Relaxed structures from a DFT study of these cases:
- cleavage on the (11-20) plane of Ru (P63/mmc)
- the (11-20) surface of Ru (P63/mmc); cut between atomic planes 1.35 Å apart

They can include metastable forms, forms that only their symmetry keeps from distorting, and reference structures, such as a clean host or a free molecule. Many lattices were held, and may come from another functional. Learned potentials proposed many of the starting structures, and made any amorphous part.

A slab (24 Ru atoms), relaxed in r2SCAN with the first 8 atoms held:
24
Lattice="4.2604 0 0 0 4.6838 0 0 0 27.4" pbc="T T F"
Ru 1.065 1.561 11.658
Ru 3.195 3.123 11.658
Ru 3.195 0.781 13.01
Ru 1.065 3.903 13.01
Ru 1.065 1.561 14.363
Ru 3.195 3.123 14.363
Ru 3.195 0.781 15.715
Ru 1.065 3.903 15.715
Ru 1.065 1.573 6.335
Ru 3.195 3.111 6.335
Ru 3.195 0.74 7.597
Ru 1.065 3.943 7.597
Ru 1.065 1.56 8.936
Ru 3.195 3.124 8.936
Ru 3.195 0.781 10.309
Ru 1.065 3.903 10.309
Ru 1.065 1.561 17.064
Ru 3.195 3.123 17.064
Ru 3.195 0.782 18.437
Ru 1.065 3.902 18.437
Ru 1.065 1.601 19.776
Ru 3.195 3.082 19.776
Ru 3.195 0.769 21.038
Ru 1.065 3.914 21.038

A slab (24 Ru atoms), relaxed in r2SCAN with the first 6 atoms held:
24
Lattice="4.2604 0 0 0 4.6838 0 0 0 28.7" pbc="T T F"
Ru 3.195 0.781 13.01
Ru 1.065 3.903 13.01
Ru 1.065 1.561 14.363
Ru 3.195 3.123 14.363
Ru 3.195 0.781 15.715
Ru 1.065 3.903 15.715
Ru 3.195 2.999 6.49
Ru 3.195 0.918 7.563
Ru 1.065 3.907 7.63
Ru 1.065 1.563 8.894
Ru 3.195 3.112 9.013
Ru 3.195 0.769 10.317
Ru 1.065 3.903 10.333
Ru 1.065 1.558 11.645
Ru 3.195 3.121 11.682
Ru 1.065 1.563 17.044
Ru 3.195 3.126 17.08
Ru 3.195 0.781 18.392
Ru 1.065 3.914 18.408
Ru 1.065 1.572 19.712
Ru 3.195 3.121 19.831
Ru 3.195 0.777 21.095
Ru 1.065 3.766 21.163
Ru 1.065 1.685 22.235

A slab (24 Ru atoms, net moment 4.3 μB), relaxed in r2SCAN with the first 8 atoms held:
24
Lattice="4.2604 0 0 0 4.6838 0 0 0 27.4" pbc="T T F"
Ru 1.065 1.56 11.658
Ru 3.195 3.122 11.658
Ru 3.195 0.78 13.01
Ru 1.065 3.902 13.01
Ru 1.065 1.56 14.363
Ru 3.195 3.122 14.363
Ru 3.195 0.78 15.715
Ru 1.065 3.902 15.715
Ru 1.065 1.565 6.343
Ru 3.195 3.117 6.343
Ru 3.195 0.747 7.598
Ru 1.065 3.935 7.598
Ru 1.065 1.559 8.939
Ru 3.195 3.123 8.939
Ru 3.195 0.777 10.312
Ru 1.065 3.905 10.312
Ru 1.065 1.563 17.061
Ru 3.195 3.119 17.061
Ru 3.195 0.781 18.434
Ru 1.065 3.901 18.434
Ru 1.065 1.594 19.775
Ru 3.195 3.088 19.775
Ru 3.195 0.775 21.03
Ru 1.065 3.907 21.03
